Relaxed structures from a DFT study of a Ge dangling bond (backed by three Ge) near the interface of HfO2 on Ge(001)

They can include metastable forms and reference structures, such as a clean host or a free molecule. Learned potentials proposed many of the starting structures, and made any amorphous part.

A reaction's end (Ge88H5Hf37O86, charge +1), relaxed in r2SCAN:
216
Lattice="11.3521 0 0 0 11.3521 0 -0.0988 -0.4446 27.7928" pbc="T T T"
Ge 5.316 3.139 0.23
Ge 11.041 8.849 0.416
Ge 0.428 2.492 0.483
Ge 5.816 7.957 0.537
Ge 2.704 0.083 0.64
Ge 3.432 4.903 0.558
Ge 8.088 5.496 0.587
Ge 8.715 0.041 0.705
Ge 9.801 7.045 1.637
Ge 7.069 9.81 1.72
Ge 4.299 1.506 1.837
Ge 1.541 4.14 1.922
Ge 4.149 6.861 1.931
Ge 1.297 9.926 1.947
Ge 10.095 1.47 2.041
Ge 6.814 4.03 2.027
Ge 11.301 5.624 3.11
Ge 2.763 8.423 3.246
Ge 8.483 8.429 3.231
Ge 5.643 11.271 3.162
Ge 8.48 2.797 3.337
Ge 2.828 2.697 3.412
Ge -0.003 -0.055 3.479
Ge 5.623 5.613 3.452
Ge 1.35 6.985 4.637
Ge 4.234 9.869 4.64
Ge 7.082 1.272 4.663
Ge 9.919 4.255 4.679
Ge 7.082 7.062 4.739
Ge 9.869 9.822 4.728
Ge 4.216 4.15 4.795
Ge 1.435 1.344 4.855
Ge 8.468 -0.098 6.142
Ge 5.688 2.715 6.127
Ge 2.764 5.6 6.125
Ge 11.319 8.398 6.109
Ge 5.641 8.478 6.135
Ge 11.319 2.816 6.16
Ge 8.51 5.644 6.155
Ge 2.871 11.244 6.191
Ge 9.89 1.349 7.525
Ge 7.088 4.171 7.52
Ge 4.205 7.02 7.507
Ge 1.397 9.807 7.52
Ge 4.292 1.334 7.585
Ge 1.394 4.213 7.585
Ge 9.929 7.031 7.588
Ge 7.076 9.863 7.572
Ge -0.029 -0.103 8.931
Ge 5.635 5.593 8.935
Ge 5.7 -0.074 9.031
Ge 2.846 2.778 8.981
Ge 8.511 2.79 8.983
Ge -0.016 5.618 9.036
Ge 2.788 8.401 8.985
Ge 8.522 8.477 9.016
Ge 1.392 1.321 10.297
Ge 7.075 7.009 10.314
Ge 4.24 9.813 10.331
Ge 7.139 1.363 10.406
Ge 4.241 4.212 10.419
Ge 9.949 4.166 10.416
Ge 1.375 7.04 10.466
Ge 9.963 9.882 10.466
Ge 2.796 -0.099 11.717
Ge 0.035 2.685 11.821
Ge 5.683 2.759 11.816
Ge 8.512 5.662 11.778
Ge 5.64 8.392 11.765
Ge 8.608 0.03 11.9
Ge 2.754 5.578 11.887
Ge 0.013 8.476 11.99
Ge 4.159 1.335 13.094
Ge 7.248 4.089 13.143
Ge 7.056 9.93 13.058
Ge 4.201 7 13.222
Ge 1.33 4.144 13.284
Ge 9.91 6.998 13.345
Ge 1.487 9.967 13.328
Ge 10.069 1.363 13.436
Ge 5.531 -0.13 14.438
Ge 5.874 5.655 14.357
Ge 8.192 8.372 14.536
Ge 2.699 2.574 14.633
Ge 9.106 3.319 14.618
Ge 10.836 5.103 14.563
Ge 3.215 8.777 14.628
O 6.804 7.203 14.716
Ge 0.373 0.164 14.983
O 4.438 10.02 15.231
H 6.319 0.598 15.531
O 1.61 1.402 15.567
O 3.931 3.113 15.684
H -0.058 5.326 15.995
O 5.878 5.254 16.07
O 3.091 5.618 16.19
O 2.672 8.424 16.212
O 8.025 8.816 16.233
O 8.691 3.039 16.294
O 11.029 10.771 16.379
O 8.522 5.936 16.705
Hf 6.68 7.135 16.908
O 0.19 7.774 16.923
O 4.999 7.996 17.276
O 4.359 0.682 17.442
Hf 4.136 4.365 17.354
Hf 1.985 6.782 17.375
O 2.225 10.613 17.41
O 5.879 3.031 17.463
O 8.241 0.535 17.552
Hf 7.583 4.206 17.561
Hf 4.189 9.802 17.555
O 2.371 3.218 17.843
O 6.188 10.365 17.768
O 0.372 5.573 17.932
Hf 0.52 9.548 17.934
Hf 6.285 1.133 18.037
Hf 2.457 1.181 17.951
Hf 9.963 6.783 18.133
Hf 8.242 9.894 18.133
O 6.019 5.597 18.413
O 9.953 8.83 18.401
O 7.705 7.744 18.568
O 0.461 1.238 18.655
Hf 9.729 1.545 18.685
O 3.009 5.563 18.74
O 2.022 8.243 18.831
O 10.47 3.513 18.937
O 7.993 2.702 19.023
Hf 1.024 4.069 19.135
O 8.507 5.261 19.053
O 9.729 11.034 19.422
O 4.061 9.852 19.59
O 5.76 0.851 19.922
O 2.847 1.027 19.91
O 4.285 3.616 19.866
O 0.889 10.224 19.863
Hf 6.915 6.473 19.988
O 7.534 10.052 20.039
O 10.369 6.692 20.067
Hf 9.129 3.955 20.537
O 5.946 8.109 20.606
Hf 3.474 5.348 20.738
Hf 2.415 9.058 20.738
Hf 0.818 0.774 20.755
O 9.991 1.841 20.802
O 1.193 2.79 20.794
O 1.39 5.294 20.771
Hf 5.67 10.198 20.808
Hf 4.439 2.01 20.971
Hf 9.148 10.277 21.219
O 3.334 7.274 21.295
O 7.934 5.446 21.401
O 5.417 5.723 21.47
O 10.529 4.521 21.84
Hf 10.849 6.713 21.97
O 9.329 8.444 22.002
O 0.81 8.349 22.091
O 4.053 9.486 22.117
O 1.898 10.844 22.082
O 10.752 -0.193 22.221
O 8.094 3.07 22.162
O 8.125 0.174 22.369
O 5.327 0.285 22.35
Hf 5.068 7.668 22.429
O 3.18 1.735 22.532
O 5.363 3.109 22.538
Hf 1.055 3.96 22.499
O 3.093 4.353 22.475
Hf 6.743 4.524 22.774
O 6.666 9.235 22.773
Hf 9.517 1.787 22.858
O 0.203 2.136 23.283
Hf 3.52 -0.13 23.389
O 0.819 5.825 23.425
Hf 0.517 9.851 23.431
O 9.518 6.414 23.534
O 6.692 6.663 23.453
Hf 8.273 8.108 23.8
Hf 6.674 -0.217 23.936
Hf 3.837 3.169 23.991
O 4.517 7.461 24.37
O 10.227 9.08 24.449
O 2.292 9.853 24.39
O 9.424 3.273 24.516
O 8.863 0.86 24.617
O 1.823 3.679 24.565
O 4.889 10.39 24.696
O 6.398 1.634 24.829
O 7.267 4.46 24.771
O 4.767 4.728 24.837
O 2.985 1.362 24.947
O 0.077 -0.025 25.011
O 7.842 9.788 25.019
Hf 1.023 1.792 25.16
Hf 9.282 5.29 25.179
Hf 1.44 5.708 25.392
Hf 5.962 6.259 25.372
O 8.034 6.912 25.571
Hf 3.576 8.832 25.615
Hf 9.602 10.624 25.624
Hf 7.966 2.447 25.685
O 2.104 7.506 25.775
O 10.988 5.656 26.104
O 11.225 2.524 26.656
O 5.16 7.796 26.69
O 2.56 4.889 26.868
H 0.233 8.045 26.877
O 8.422 0.606 27.036
O 8.544 4.098 26.99
H 5.466 10.829 27.17
H 6.074 -0.099 27.257
O 3.329 9.913 27.287
O 1.485 0.808 27.598
O 9.82 9.8 27.601
O 6.605 6.028 27.659

A reaction's end (Ge88H5Hf37O86, charge +1), relaxed in r2SCAN:
216
Lattice="11.3521 0 0 0 11.3521 0 -0.0988 -0.4446 27.7928" pbc="T T T"
Ge 10.996 8.769 0.368
Ge 2.379 11.158 0.432
Ge 0.402 2.494 0.49
Ge 8.183 5.524 0.508
Ge 5.888 7.975 0.468
Ge 8.746 0.027 0.637
Ge 5.16 3.294 0.624
Ge 3.332 5.048 0.655
H 3.496 0.491 1.485
Ge 9.821 7.021 1.675
Ge 7.107 9.82 1.7
Ge 4.255 6.921 1.943
Ge 10.098 1.434 2.031
Ge 1.516 4.112 1.961
Ge 1.183 9.785 2.009
Ge 6.972 4.128 2.056
Ge 4.452 1.584 2.178
Ge 11.33 5.632 3.16
Ge 8.507 8.444 3.241
Ge 2.818 8.419 3.271
Ge 5.783 11.223 3.292
Ge 8.538 2.777 3.365
Ge 0.008 -0.044 3.5
Ge 2.811 2.762 3.537
Ge 5.677 5.633 3.475
Ge 9.95 4.257 4.723
Ge 1.389 6.995 4.683
Ge 4.256 9.87 4.7
Ge 7.162 1.292 4.758
Ge 7.122 7.081 4.78
Ge 9.894 9.824 4.769
Ge 1.442 1.326 4.917
Ge 4.265 4.202 4.864
Ge -0.005 8.405 6.138
Ge 8.526 -0.099 6.208
Ge 5.717 2.727 6.169
Ge -0.016 2.808 6.201
Ge 2.806 5.626 6.177
Ge 8.535 5.65 6.179
Ge 5.667 8.47 6.171
Ge 2.888 11.244 6.235
Ge 4.313 1.337 7.626
Ge 9.924 1.353 7.606
Ge 1.428 4.212 7.617
Ge 7.116 4.182 7.569
Ge 4.228 7.041 7.582
Ge 9.953 7.032 7.624
Ge 1.413 9.809 7.578
Ge 7.096 9.865 7.617
Ge 0.002 -0.101 8.979
Ge 5.708 -0.083 9.048
Ge 2.869 2.777 9.003
Ge 8.525 2.794 9.018
Ge 0.01 5.61 9.035
Ge 5.653 5.591 8.963
Ge 2.804 8.414 9.027
Ge 8.539 8.472 9.032
Ge 1.426 1.324 10.352
Ge 7.128 1.363 10.434
Ge 9.981 4.175 10.446
Ge 7.083 7.014 10.352
Ge 4.239 9.836 10.396
Ge 4.256 4.212 10.459
Ge 1.375 7.034 10.492
Ge 9.963 9.883 10.5
Ge 2.818 -0.079 11.766
Ge 0.048 2.686 11.825
Ge 5.698 2.761 11.838
Ge 8.546 5.666 11.763
Ge 5.639 8.383 11.77
Ge 8.59 0.028 11.893
Ge 2.751 5.572 11.885
Ge 0.009 8.463 11.985
Ge 7.303 4.085 13.148
Ge 7.062 9.909 13.076
Ge 4.175 1.367 13.178
Ge 4.202 6.974 13.241
Ge 1.335 4.147 13.316
Ge 1.493 9.927 13.341
Ge 10.061 1.347 13.421
Ge 9.907 6.996 13.366
Ge 5.904 5.632 14.295
Ge 5.515 -0.181 14.443
Ge 8.195 8.355 14.543
Ge 9.142 3.285 14.622
Ge 10.827 5.095 14.559
Ge 3.189 8.729 14.63
Ge 2.632 2.548 14.679
O 6.764 7.219 14.693
Ge 0.277 0.084 14.901
O 4.383 9.999 15.232
O 1.49 1.344 15.521
H 6.329 0.47 15.575
O 5.839 5.188 16.008
H 11.27 5.349 15.988
O 3.545 2.855 16.114
O 2.568 8.462 16.225
O 7.991 8.803 16.249
O 8.739 2.992 16.331
O 2.985 5.64 16.348
O 10.877 10.804 16.327
O 8.449 5.921 16.654
Hf 6.558 7.105 16.846
O -0.023 7.919 17.016
O 4.941 8.062 17.179
O 4.305 0.534 17.324
Hf 1.806 6.904 17.421
O 8.053 0.488 17.465
O 5.77 3.021 17.492
Hf 7.483 4.169 17.451
Hf 3.966 4.406 17.535
O 2.058 10.646 17.532
Hf 3.995 9.804 17.554
Hf 2.405 1.311 17.707
Hf 6.186 1.099 17.949
O 0.231 5.648 17.909
Hf 0.224 9.717 18.033
O 2.177 3.333 18.089
Hf 8.146 9.816 18.143
Hf 9.801 6.727 18.183
O 6.083 10.269 18.2
O 5.809 5.617 18.351
Hf 9.711 1.551 18.469
O 7.591 7.695 18.511
O 0.48 1.204 18.563
O 9.836 10.899 18.813
O 2.778 5.678 18.883
O 1.841 8.331 18.889
O 9.837 8.623 18.862
O 8.017 2.695 18.966
O 10.44 3.468 18.953
O 8.297 5.24 18.953
Hf 0.881 4.274 19.274
O 3.93 9.885 19.569
O 2.865 1.123 19.741
O 5.737 0.968 19.85
O 4.229 3.758 19.849
Hf 6.761 6.425 19.916
O 0.547 10.218 20.062
O 7.74 10.178 20.122
O 10.211 6.128 20.16
Hf 9.046 4.01 20.446
O 5.948 8.155 20.493
Hf 0.978 0.866 20.647
O 10.069 1.362 20.589
Hf 5.731 10.236 20.554
Hf 2.4 9.097 20.742
O 1.248 2.885 20.808
Hf 3.386 5.431 20.836
Hf 4.411 2.085 20.875
Hf 9.586 10.377 20.922
O 1.228 5.451 21.003
O 7.832 5.422 21.32
O 3.335 7.356 21.313
O 5.353 5.775 21.46
O 10.439 3.919 21.895
Hf 10.96 6.751 21.912
O 9.535 8.567 21.893
O 8.049 3 22.042
O 4.166 9.542 22.031
O 2.005 10.843 21.976
O 0.89 8.318 22.125
O 5.422 0.317 22.207
O 8.359 0.132 22.344
O 10.883 -0.148 22.362
Hf 5.159 7.754 22.376
O 3.209 1.75 22.465
O 5.329 3.145 22.484
O 3.031 4.406 22.534
Hf 0.999 3.901 22.603
Hf 9.659 1.82 22.705
Hf 6.77 4.483 22.748
O 6.743 9.206 22.712
Hf 3.641 -0.125 23.273
O 0.355 2.038 23.344
O 9.52 6.435 23.334
O 6.764 6.686 23.368
Hf 0.59 9.87 23.438
O 0.612 5.727 23.518
Hf 8.377 8.202 23.628
Hf 6.807 -0.19 23.706
Hf 3.849 3.205 23.958
O 4.582 7.445 24.304
O 2.429 9.868 24.288
O 9.576 3.405 24.416
O 10.326 9.052 24.432
O 9.288 0.982 24.599
O 4.992 10.408 24.602
O 6.71 1.618 24.725
O 1.852 3.698 24.65
O 7.397 4.521 24.715
O 4.89 4.702 24.799
O 3.086 1.397 24.906
O 7.965 9.883 24.878
Hf 9.385 5.384 25.037
O 0.294 -0.146 25.145
Hf 1.117 1.735 25.187
Hf 6.086 6.287 25.274
Hf 1.436 5.734 25.42
O 8.128 6.987 25.46
Hf 3.691 8.848 25.487
Hf 8.248 2.458 25.595
Hf 9.704 10.634 25.566
O 2.164 7.533 25.669
O 10.996 5.747 26.166
O 5.247 7.818 26.625
O 11.221 2.478 26.654
O 2.593 4.963 26.902
H 0.33 8.048 26.884
O 8.508 0.591 26.975
O 8.628 4.1 26.952
H 5.546 2.322 27.055
O 3.371 9.913 27.206
O 1.589 0.879 27.62
O 6.696 6.051 27.608
O 9.85 9.763 27.571

A reaction's end (Ge88H5Hf37O86, charge +1), relaxed in r2SCAN:
216
Lattice="11.3521 0 0 0 11.3521 0 -0.0988 -0.4446 27.7928" pbc="T T T"
Ge 0.297 2.396 0.509
Ge 5.847 7.923 0.501
Ge 11.125 8.694 0.497
Ge 2.615 0.052 0.599
Ge 8.136 5.51 0.567
Ge 5.064 3.24 0.709
Ge 3.245 4.988 0.661
Ge 8.83 11.176 0.735
Ge 9.818 6.988 1.722
Ge 7.068 9.741 1.737
Ge 4.175 1.348 1.942
Ge 4.179 6.878 1.941
Ge 1.417 4.064 1.952
Ge 1.299 9.886 1.996
Ge 10.076 1.337 2.117
Ge 6.92 4.072 2.061
Ge 11.273 5.576 3.193
Ge 5.656 11.203 3.205
Ge 2.779 8.404 3.282
Ge 8.473 8.385 3.274
Ge 8.483 2.719 3.376
Ge 2.755 2.653 3.455
Ge 5.619 5.586 3.469
Ge 0.022 11.233 3.559
Ge 7.06 1.237 4.711
Ge 9.904 4.201 4.738
Ge 1.354 6.961 4.675
Ge 4.239 9.825 4.701
Ge 4.192 4.119 4.803
Ge 7.074 7.027 4.789
Ge 9.86 9.778 4.782
Ge 1.418 1.303 4.941
Ge 5.664 2.695 6.143
Ge 2.774 5.575 6.141
Ge 11.319 8.367 6.143
Ge 11.31 2.781 6.215
Ge 8.499 5.61 6.185
Ge 5.648 8.444 6.177
Ge 2.877 11.216 6.235
Ge 8.467 11.228 6.17
Ge 4.293 1.314 7.63
Ge 9.878 1.324 7.581
Ge 7.069 4.148 7.554
Ge 1.402 4.198 7.617
Ge 4.197 6.999 7.551
Ge 9.925 7.004 7.626
Ge 1.392 9.784 7.566
Ge 7.079 9.845 7.613
Ge -0.026 -0.118 8.953
Ge 5.71 -0.092 9.046
Ge 2.853 2.771 8.998
Ge 8.499 2.777 8.996
Ge -0.002 5.606 9.039
Ge 5.631 5.579 8.95
Ge 2.793 8.388 9.001
Ge 8.528 8.463 9.032
Ge 1.402 1.313 10.322
Ge 7.06 7.011 10.342
Ge 7.131 1.358 10.438
Ge 9.953 4.168 10.421
Ge 4.238 9.814 10.364
Ge 4.242 4.211 10.454
Ge 1.374 7.036 10.491
Ge 9.959 9.88 10.497
Ge 2.827 -0.088 11.711
Ge 8.532 5.672 11.746
Ge 0.033 2.692 11.787
Ge 5.693 2.765 11.823
Ge 5.633 8.389 11.774
Ge 8.607 0.034 11.903
Ge 2.753 5.585 11.89
Ge 0.022 8.483 11.984
Ge 4.163 1.362 13.128
Ge 7.286 4.101 13.137
Ge 7.055 9.933 13.08
Ge 1.326 4.137 13.274
Ge 4.194 7 13.265
Ge 9.91 7.012 13.338
Ge 1.528 9.964 13.323
Ge 10.091 1.374 13.426
Ge 5.91 5.663 14.299
Ge 5.515 -0.134 14.44
Ge 10.831 5.104 14.514
Ge 8.22 8.391 14.531
Ge 2.688 2.598 14.629
Ge 9.132 3.309 14.594
O 6.798 7.244 14.713
Ge 3.204 8.78 14.652
Ge 0.402 0.182 14.882
O 4.387 10.061 15.271
H 6.298 0.546 15.577
O 1.621 1.407 15.588
O 3.818 3.175 15.786
H 11.29 5.368 15.933
O 5.879 5.247 16.03
O 8.71 3.039 16.3
O 3.033 5.77 16.275
O 2.584 8.524 16.257
O 8.049 8.855 16.258
O 11.015 10.811 16.271
O 8.493 5.97 16.668
Hf 6.621 7.145 16.851
O -0.035 7.934 17.027
O 5.019 8.141 17.182
O 4.329 0.617 17.428
Hf 7.509 4.203 17.448
Hf 4.045 4.482 17.375
Hf 1.844 6.925 17.41
O 8.055 0.552 17.528
O 5.791 3.079 17.518
Hf 4.057 9.849 17.583
O 2.106 10.648 17.584
Hf 2.396 1.268 17.919
O 2.308 3.315 17.933
O 0.283 5.65 17.882
Hf 0.287 9.739 17.956
Hf 6.213 1.195 18.059
Hf 8.136 9.882 18.13
Hf 9.854 6.73 18.173
O 6.138 10.334 18.285
O 5.833 5.681 18.356
O 7.657 7.758 18.526
Hf 9.709 1.578 18.581
O 0.481 1.269 18.665
O 9.911 10.878 18.69
O 2.841 5.644 18.817
O 10.463 3.515 18.914
O 1.9 8.338 18.877
O 8.015 2.741 18.981
O 8.308 5.278 18.951
O 9.959 8.599 19.027
Hf 0.975 4.225 19.167
O 3.999 9.902 19.605
O 2.836 1.087 19.899
Hf 6.792 6.481 19.922
O 5.783 0.987 19.965
O 4.231 3.7 19.969
O 0.596 10.256 20.013
O 10.246 6.099 20.094
O 7.894 10.206 20.183
Hf 9.127 4.116 20.443
O 5.986 8.199 20.537
Hf 5.812 10.264 20.637
O 10.037 1.495 20.653
Hf 2.42 9.109 20.719
Hf 9.831 9.895 20.701
Hf 0.881 0.89 20.827
O 1.195 2.897 20.769
Hf 3.399 5.406 20.802
O 1.296 5.399 20.904
Hf 4.416 2.056 21.014
O 7.874 5.515 21.32
O 3.328 7.357 21.277
O 5.362 5.781 21.448
O 10.483 4.319 21.94
Hf 10.91 6.583 21.93
O 9.41 8.302 21.852
O 8.11 3.119 22.026
O 0.774 8.287 21.977
O 4.133 9.555 22.049
O 1.907 10.825 22.051
O 5.318 0.32 22.319
O 10.692 10.959 22.256
Hf 5.09 7.759 22.381
O 3.121 1.76 22.53
O 8.034 0.398 22.578
Hf 0.99 3.897 22.554
O 3.027 4.426 22.561
Hf 9.457 1.696 22.702
O 5.328 3.121 22.662
Hf 6.772 4.532 22.715
O 6.694 9.258 22.739
O 0.295 1.915 23.145
Hf 3.55 -0.147 23.338
O 9.521 6.363 23.447
O 6.707 6.738 23.354
Hf 0.562 9.742 23.396
O 0.767 5.787 23.478
Hf 8.342 8.107 23.655
Hf 6.692 -0.339 23.83
Hf 3.744 3.251 24.021
O 2.411 9.682 24.227
O 4.54 7.481 24.313
O 10.316 8.909 24.403
O 9.517 3.34 24.475
O 1.672 3.613 24.612
O 7.269 4.642 24.647
O 9.484 0.856 24.673
O 4.885 10.468 24.727
O 2.926 1.349 24.933
O 7.989 9.815 24.901
O 4.708 4.728 24.952
O 0.333 -0.297 25.083
Hf 0.96 1.643 25.098
Hf 9.234 5.349 25.12
O 6.906 1.462 25.175
Hf 5.994 6.284 25.28
Hf 1.382 5.674 25.431
O 8.054 7.006 25.491
Hf 3.589 8.802 25.604
Hf 9.767 10.442 25.61
H 6.177 1.486 25.808
O 2.15 7.437 25.817
Hf 8.779 2.257 25.941
O 10.932 5.656 26.13
O 10.899 2.252 26.65
O 5.196 7.794 26.66
O 2.462 4.752 26.887
O 8.588 4.078 26.98
H 0.4 7.873 27.01
O 8.646 0.392 27.063
H 5.395 2.46 27.064
O 3.267 9.948 27.218
O 1.45 0.854 27.572
O 6.668 6.019 27.615
O 9.908 9.594 27.612

A reaction's end (Ge88H5Hf37O86, charge +1), relaxed in HSE06:
216
Lattice="11.3521 0 0 0 11.3521 0 -0.0988 -0.4446 27.7928" pbc="T T T"
Ge 10.993 8.763 0.384
Ge 0.416 2.481 0.51
Ge 8.177 5.524 0.512
Ge 5.889 7.977 0.471
Ge 2.388 11.146 0.451
Ge 8.756 0.009 0.639
Ge 5.138 3.294 0.635
Ge 3.317 5.052 0.666
H 3.511 0.447 1.52
Ge 9.815 7.014 1.686
Ge 7.109 9.816 1.707
Ge 4.258 6.918 1.949
Ge 10.1 1.423 2.039
Ge 1.513 4.108 1.979
Ge 1.183 9.777 2.023
Ge 6.966 4.123 2.056
Ge 4.443 1.579 2.19
Ge 11.325 5.629 3.167
Ge 8.504 8.439 3.248
Ge 2.818 8.411 3.277
Ge 5.787 11.221 3.297
Ge 8.536 2.772 3.362
Ge 0.008 -0.05 3.511
Ge 5.676 5.627 3.478
Ge 2.805 2.757 3.551
Ge 9.945 4.253 4.724
Ge 1.388 6.989 4.686
Ge 4.255 9.866 4.7
Ge 7.164 1.29 4.76
Ge 7.12 7.077 4.785
Ge 9.893 9.817 4.773
Ge 1.438 1.32 4.929
Ge 4.266 4.196 4.868
Ge -0.004 8.399 6.139
Ge 5.718 2.721 6.17
Ge -0.022 2.807 6.203
Ge 2.804 5.622 6.177
Ge 8.534 5.646 6.182
Ge 5.665 8.467 6.172
Ge 2.89 11.238 6.239
Ge 8.526 11.251 6.209
Ge 4.314 1.334 7.627
Ge 9.922 1.351 7.608
Ge 1.426 4.208 7.615
Ge 7.115 4.178 7.569
Ge 4.225 7.039 7.58
Ge 9.954 7.029 7.625
Ge 1.413 9.803 7.578
Ge 7.094 9.864 7.613
Ge 0.002 -0.104 8.975
Ge 5.708 -0.087 9.048
Ge 2.866 2.774 8.999
Ge 8.524 2.792 9.018
Ge 0.013 5.607 9.034
Ge 5.651 5.588 8.957
Ge 2.804 8.411 9.028
Ge 8.539 8.474 9.025
Ge 1.426 1.32 10.348
Ge 7.081 7.017 10.338
Ge 7.128 1.359 10.431
Ge 9.983 4.172 10.443
Ge 4.239 9.835 10.396
Ge 4.25 4.212 10.451
Ge 1.377 7.031 10.493
Ge 9.963 9.882 10.494
Ge 8.55 5.677 11.743
Ge 2.817 -0.082 11.764
Ge 0.047 2.681 11.821
Ge 5.69 2.76 11.822
Ge 5.64 8.38 11.765
Ge 8.592 0.028 11.887
Ge 2.754 5.571 11.888
Ge 0.009 8.464 11.978
Ge 7.298 4.094 13.106
Ge 7.062 9.908 13.067
Ge 4.173 1.371 13.172
Ge 4.208 6.975 13.242
Ge 1.334 4.139 13.31
Ge 1.49 9.924 13.338
Ge 10.059 1.344 13.418
Ge 9.904 7.002 13.353
Ge 5.923 5.638 14.286
Ge 5.511 -0.184 14.431
Ge 10.814 5.088 14.536
Ge 8.199 8.361 14.538
Ge 9.114 3.29 14.583
Ge 3.188 8.727 14.631
Ge 2.623 2.539 14.68
O 6.782 7.218 14.678
Ge 0.276 0.077 14.9
O 4.369 10.009 15.208
O 1.484 1.335 15.507
H 6.332 0.462 15.561
O 5.872 5.189 15.99
H 11.259 5.335 15.966
O 3.52 2.847 16.121
O 2.583 8.452 16.226
O 7.997 8.808 16.239
O 8.669 3.015 16.271
O 10.893 10.776 16.317
O 2.995 5.633 16.361
O 8.46 5.936 16.658
Hf 6.572 7.11 16.834
O -0.002 7.899 17.007
O 4.969 8.091 17.142
O 4.312 0.538 17.324
Hf 7.469 4.177 17.443
Hf 1.809 6.896 17.421
O 8.063 0.491 17.488
O 5.76 3.026 17.497
Hf 3.955 4.391 17.547
Hf 4.008 9.813 17.54
O 2.067 10.644 17.529
Hf 2.404 1.303 17.706
O 0.236 5.633 17.905
Hf 6.192 1.105 17.955
Hf 0.232 9.699 18.032
O 2.18 3.323 18.102
Hf 8.154 9.813 18.148
Hf 9.81 6.71 18.168
O 6.087 10.285 18.209
O 5.813 5.628 18.335
Hf 9.711 1.541 18.508
O 7.579 7.706 18.507
O 0.478 1.204 18.566
O 9.836 8.613 18.809
O 9.84 10.887 18.838
O 8.294 5.25 18.946
O 2.77 5.667 18.89
O 1.829 8.318 18.891
O 8.017 2.708 18.955
O 10.435 3.464 18.958
Hf 0.88 4.266 19.278
O 3.931 9.867 19.553
O 2.865 1.122 19.742
O 5.729 0.977 19.85
O 4.227 3.765 19.857
Hf 6.758 6.434 19.906
O 0.572 10.217 20.052
O 7.737 10.182 20.125
O 10.212 6.125 20.162
Hf 9.043 4.028 20.443
O 5.957 8.163 20.504
Hf 5.723 10.241 20.538
Hf 0.983 0.857 20.641
O 10.056 1.359 20.596
Hf 2.402 9.098 20.734
O 1.242 2.878 20.813
Hf 3.383 5.436 20.84
Hf 4.409 2.091 20.88
O 1.225 5.443 21.005
Hf 9.565 10.406 20.951
O 7.822 5.431 21.309
O 3.336 7.359 21.322
O 5.351 5.785 21.452
O 10.435 3.908 21.895
Hf 10.961 6.759 21.913
O 9.542 8.585 21.9
O 8.051 3.019 22.038
O 4.172 9.55 22.016
O 2.009 10.84 21.976
O 0.891 8.325 22.122
O 5.425 0.315 22.206
O 10.898 -0.129 22.357
O 8.365 0.148 22.36
Hf 5.162 7.76 22.375
O 3.216 1.748 22.469
O 5.328 3.151 22.485
O 3.028 4.4 22.528
Hf 0.997 3.908 22.6
Hf 9.661 1.845 22.715
Hf 6.765 4.496 22.742
O 6.75 9.206 22.732
Hf 3.644 -0.128 23.268
O 9.523 6.448 23.336
O 0.35 2.06 23.358
O 6.758 6.686 23.363
Hf 0.596 9.878 23.431
O 0.613 5.732 23.513
Hf 8.383 8.211 23.634
Hf 6.799 -0.197 23.712
Hf 3.847 3.211 23.955
O 4.594 7.463 24.308
O 2.434 9.865 24.283
O 9.561 3.413 24.421
O 10.332 9.07 24.43
O 9.312 0.998 24.613
O 1.855 3.71 24.649
O 4.988 10.417 24.602
O 6.728 1.607 24.74
O 7.389 4.536 24.71
O 4.886 4.71 24.793
O 3.083 1.412 24.905
O 7.978 9.897 24.879
Hf 9.372 5.391 25.034
O 0.306 -0.141 25.145
Hf 1.118 1.745 25.186
Hf 6.084 6.293 25.268
Hf 1.431 5.736 25.424
O 8.12 6.997 25.451
Hf 3.687 8.847 25.494
Hf 8.254 2.452 25.604
Hf 9.715 10.643 25.569
O 2.172 7.529 25.669
O 10.986 5.755 26.151
O 5.243 7.814 26.634
O 11.245 2.464 26.677
O 2.565 4.97 26.923
H 0.325 8.024 26.905
O 8.518 0.577 26.985
O 8.618 4.107 26.953
H 5.505 2.307 27.066
O 3.37 9.915 27.212
O 6.709 6.069 27.623
O 9.853 9.75 27.577
O 1.6 0.867 27.67
